Relaxed structures: WTeS on WSeTe

In the stack, the two sheets are strained by up to about 3% to share a cell.

The stack (S7Se7Te14W14), relaxed in r2SCAN+rVV10:
42
Lattice="8.9564 0 0 -4.4782 7.7564 0 0 0 24.4585" pbc="T T F"
Se 3.838 0.739 6.987
Se 0.64 1.846 6.986
Se 6.397 2.955 6.986
Se 3.199 4.063 6.986
Se 0 5.171 6.986
Se -3.199 6.279 6.986
Se 2.559 7.387 6.986
W 0 0 8.613
W 5.758 1.108 8.613
W 2.559 2.216 8.613
W -0.64 3.322 8.612
W 5.119 4.433 8.613
W 1.92 5.542 8.612
W -1.281 6.649 8.613
Te 3.838 0.74 10.489
Te 0.644 1.846 10.485
Te 6.398 2.952 10.488
Te 3.2 4.066 10.485
Te -0.002 5.17 10.48
Te -3.2 6.278 10.489
Te 2.557 7.389 10.488
S 5.43 0.909 14.096
S -0.334 2.018 14.102
S 2.867 3.121 14.101
S 6.066 4.235 14.098
S 0.312 5.342 14.107
S 3.51 6.447 14.098
S -2.247 7.558 14.097
W 0.311 0.17 15.562
W 3.509 1.277 15.564
W 6.706 2.387 15.564
W 0.95 3.494 15.565
W 4.148 4.602 15.564
W -1.609 5.71 15.564
W 1.591 6.818 15.564
Te 5.428 0.908 17.445
Te -0.33 2.017 17.445
Te 2.869 3.125 17.446
Te 6.068 4.233 17.446
Te 0.31 5.341 17.447
Te 3.509 6.449 17.445
Te -2.249 7.557 17.445
